Relaxed structures from a DFT study of the aqueous equilibrium [Ru(HO2)2(H2O)4]⁺ + HO2⁻ ⇌ [Ru(HO2)3(H2O)3] + H2O; ligand, in any protonation state: peroxide

They can include metastable forms and fragments. Learned potentials proposed many of the starting structures.

A dissolved species (9 H, 9 O and 1 Ru atoms, doublet), relaxed in B3LYP-D4 in a continuum of water:
19
pbc="F F F"
Ru 0.005 0.057 -0.411
O -1.133 1.617 -0.33
O -0.433 2.82 0.123
O -1.544 -1.015 -1.404
O -2.019 -2.134 -0.621
O -0.796 -0.681 1.249
O 0.107 -0.67 2.397
O 1.203 -1.755 -0.503
O 0.765 0.574 -2.186
O 1.54 1.047 0.639
H -0.224 3.267 -0.717
H -2.35 -0.473 -1.527
H -1.699 -1.888 0.289
H -0.367 -0.095 3.023
H 0.692 -2.561 -0.32
H 1.946 -1.771 0.123
H 1.62 1.016 -2.073
H 1.491 0.68 1.545
H 1.195 1.964 0.705

A dissolved species (7 H, 8 O and 1 Ru atoms, doublet), relaxed in B3LYP-D4 in a continuum of water:
16
pbc="F F F"
Ru 0.155 -0.253 0.345
O 0.02 -1.598 -1.123
O -0.991 -1.245 -2.108
O 2.373 0.065 1.804
O 1.927 -0.836 0.749
O -0.663 -0.729 2.864
O -0.73 -1.403 1.573
O 1.002 1.155 -1.079
O -1.804 0.502 -0.232
H -0.474 -0.799 -2.804
H 2.933 0.699 1.318
H -1.554 -0.339 2.943
H 0.994 2.09 -0.814
H 0.61 1.128 -1.968
H -1.866 1.464 -0.351
H -1.932 0.098 -1.116

A dissolved species (7 H, 8 O and 1 Ru atoms, doublet), relaxed in B3LYP-D4 in a continuum of water:
16
pbc="F F F"
Ru 0.167 0.161 -0.378
O -0.274 0.119 -2.494
O 0.605 1.162 -2.009
O -1.45 1.248 -0.091
O -2.249 1.428 -1.311
O 2.545 -1.153 0.58
O 1.727 -1.017 -0.627
O 1.124 0.998 1.314
O -0.583 -1.287 1.061
H -1.167 0.563 -2.473
H -3.04 0.892 -1.123
H 2.185 -1.958 0.993
H 1.838 0.344 1.494
H 0.581 1.047 2.119
H -1.524 -1.501 0.947
H -0.484 -1.046 1.999

A dissolved species (9 H, 9 O and 1 Ru atoms, doublet), relaxed in B3LYP-D4 in a continuum of water:
19
pbc="F F F"
Ru -0.129 0.055 0.029
O -0.647 1.476 1.303
O 0.263 2.63 1.304
O -1.288 0.681 -1.379
O -0.611 1.515 -2.379
O 0.541 -1.461 -1.054
O -0.309 -2.659 -0.979
O 1.125 -0.7 1.658
O 1.48 1.261 -0.65
O -1.706 -1.185 0.746
H 0.696 2.547 2.173
H -0.496 0.891 -3.119
H 0.274 -3.299 -0.532
H 1.792 -1.333 1.344
H 0.62 -1.177 2.338
H 1.141 1.603 -1.505
H 1.409 2.023 -0.029
H -2.596 -0.868 0.516
H -1.558 -2.001 0.215

A dissolved species (9 H, 9 O and 1 Ru atoms, doublet), relaxed in B3LYP-D4 in a continuum of water:
19
pbc="F F F"
Ru -0.052 -0.01 -0.151
O 0.426 -1.473 1.093
O 0.451 -1.068 2.507
O -0.317 1.509 -1.395
O -0.199 1.134 -2.812
O -1.927 -0.465 -0.172
O -2.725 0.24 0.834
O -0.299 1.303 1.498
O 2.076 0.455 -0.256
O 0.17 -1.314 -1.825
H -0.341 -1.508 2.865
H 0.63 1.571 -3.076
H -2.86 -0.447 1.512
H -0.017 0.717 2.238
H -1.274 1.35 1.586
H 2.614 -0.279 -0.598
H 2.471 0.684 0.602
H 0.129 -0.665 -2.566
H 1.044 -1.735 -1.882

A dissolved species (9 H, 9 O and 1 Ru atoms, doublet), relaxed in B3LYP-D4 in a continuum of water:
19
pbc="F F F"
Ru -0.185 -0.013 0.062
O -2.66 1.408 -0.469
O -1.678 0.529 -1.122
O 1.695 1.437 -1.529
O 0.822 1.577 -0.361
O 2.121 -1.675 0.66
O 1.201 -0.714 1.29
O -1.408 -1.734 0.611
O -1.115 1.035 1.666
O 0.684 -1.111 -1.534
H -2.492 2.265 -0.901
H 2.573 1.326 -1.122
H 2.956 -1.174 0.627
H -0.989 -2.591 0.424
H -1.629 -1.756 1.558
H -0.581 1.763 2.026
H -1.874 1.454 1.195
H 1.386 -1.605 -1.05
H 1.172 -0.421 -2.03

A dissolved species (9 H, 9 O and 1 Ru atoms, doublet), relaxed in B3LYP-D4 in a continuum of water:
19
pbc="F F F"
Ru 0.143 0.106 -0.077
O -0.53 -2.361 1.199
O -0.007 -1.817 -0.056
O 3.02 -0.126 -0.391
O 1.988 0.041 0.644
O -2.692 0.655 0.224
O -1.68 0.364 -0.804
O -0.625 0.29 1.894
O 0.394 2.27 -0.196
O 0.942 -0.006 -2.047
H 0.39 2.607 -1.108
H 1.899 -0.133 -1.849
H -0.663 -0.639 2.201
H 3.313 -1.043 -0.244
H -1.457 -2.557 0.971
H -3.235 -0.153 0.216
H 0.66 -0.792 -2.545
H -1.562 0.523 1.7
H -0.298 2.771 0.267

A dissolved species (9 H, 9 O and 1 Ru atoms, doublet), relaxed in B3LYP-D4 in a continuum of water:
19
pbc="F F F"
Ru -0.162 0.005 0.117
O -2.703 1.329 -0.331
O -1.685 0.531 -1.03
O 1.685 1.518 -1.454
O 0.829 1.609 -0.266
O 2.166 -1.652 0.646
O 1.212 -0.756 1.318
O -1.38 -1.745 0.671
O -1.076 1.008 1.76
O 0.702 -1.039 -1.519
H -2.6 2.204 -0.746
H 2.572 1.409 -1.064
H 2.978 -1.114 0.625
H -1.874 -2.109 -0.083
H -0.829 -2.478 0.994
H -0.558 1.758 2.096
H -1.868 1.397 1.319
H 1.411 -1.543 -1.056
H 1.181 -0.33 -1.996

A dissolved species (9 H, 9 O and 1 Ru atoms, doublet), relaxed in B3LYP-D4 in a continuum of water:
19
pbc="F F F"
Ru -0.016 -0.136 0.139
O -2.71 0.736 -0.479
O -1.474 0.281 -1.132
O 2.784 -0.641 0.711
O 1.518 -0.304 1.378
O -0.137 -2.866 -0.691
O -0.597 -1.96 0.367
O 1.248 -0.665 -1.483
O 0.588 1.958 -0.054
O -1.307 0.364 1.762
H -2.758 1.669 -0.754
H 3.299 0.177 0.822
H -0.938 -2.964 -1.237
H 0.993 -1.597 -1.647
H 2.117 -0.721 -1.022
H 0.279 2.353 -0.886
H 0.225 2.526 0.647
H -2.108 0.665 1.273
H -1.006 1.125 2.286

A dissolved species (9 H, 9 O and 1 Ru atoms, doublet), relaxed in B3LYP-D4 in a continuum of water:
19
pbc="F F F"
Ru -0.137 0.053 0.037
O -0.656 1.477 1.309
O 0.251 2.635 1.304
O -1.299 0.685 -1.366
O -0.623 1.52 -2.365
O 0.524 -1.456 -1.061
O -0.311 -2.663 -0.967
O 1.105 -0.716 1.661
O 1.471 1.259 -0.642
O -1.715 -1.188 0.753
H 0.682 2.561 2.174
H -0.511 0.899 -3.107
H 0.276 -3.286 -0.502
H 1.924 -1.135 1.346
H 0.66 -1.395 2.196
H 1.132 1.602 -1.496
H 1.402 2.021 -0.021
H -2.605 -0.87 0.526
H -1.567 -2.003 0.219

A dissolved species (9 H, 9 O and 1 Ru atoms, doublet), relaxed in B3LYP-D4 in a continuum of water:
19
pbc="F F F"
Ru -0.13 0.054 0.023
O -0.634 1.477 1.299
O 0.27 2.637 1.283
O -1.276 0.694 -1.387
O -0.59 1.527 -2.382
O 0.535 -1.467 -1.056
O -0.295 -2.675 -0.942
O 1.112 -0.721 1.654
O 1.493 1.245 -0.65
O -1.722 -1.17 0.733
H 0.695 2.578 2.157
H -0.485 0.908 -3.128
H 0.289 -3.283 -0.455
H 1.737 -1.396 1.339
H 0.591 -1.159 2.347
H 1.162 1.588 -1.507
H 1.426 2.009 -0.031
H -2.607 -0.851 0.49
H -1.572 -1.993 0.213

A dissolved species with 12 outer waters (33 H, 21 O and 1 Ru atoms, doublet), relaxed in B3LYP-D4 in a continuum of water:
55
pbc="F F F"
Ru 0.653 0.295 -0.466
O 0.117 1.761 0.772
O 1.114 2.815 0.932
O -0.331 1.075 -1.946
O 0.505 1.755 -2.927
O 1.282 -1.242 -1.576
O 0.374 -2.384 -1.589
O 1.788 -0.541 1.172
O 2.37 1.422 -1.002
O -1.074 -0.82 0.058
H 1.58 2.508 1.757
H 0.747 0.999 -3.535
H 0.791 -3.003 -0.918
H 2.603 -0.956 0.795
H 1.362 -1.269 1.706
H 2.094 1.79 -1.87
H 2.298 2.178 -0.375
H -1.948 -0.372 -0.182
H -0.982 -1.617 -0.507
O 1.204 -0.515 -4.185
H 0.384 -1 -4.415
H 1.371 -0.83 -3.261
O 0.732 -2.56 2.581
H 1.162 -2.726 3.433
H -0.172 -2.193 2.785
O -1.636 -1.33 2.772
H -1.363 -0.434 3.09
H -1.581 -1.232 1.798
O -2.337 2.786 0.515
H -2.345 3.564 -0.062
H -1.388 2.482 0.55
O 3.569 -1.951 -0.328
H 2.876 -1.725 -0.997
H 4.418 -1.671 -0.701
O 1.558 -3.905 0.277
H 2.447 -3.513 0.183
H 1.219 -3.526 1.119
O -1.171 -2.114 -3.986
H -0.701 -2.342 -3.159
H -1.743 -1.354 -3.734
O -0.71 1.193 3.325
H -1.443 1.836 3.459
H -0.429 1.361 2.391
O 2.169 1.508 3.085
H 1.303 1.447 3.533
H 2.169 0.728 2.488
O -3.326 0.401 -0.48
H -3.272 0.411 -1.461
H -3.078 1.312 -0.193
O -2.54 0.189 -3.138
H -2.802 0.804 -3.839
H -1.695 0.557 -2.758
O -2.838 3.005 3.227
H -2.633 3.899 3.539
H -2.724 3.042 2.247
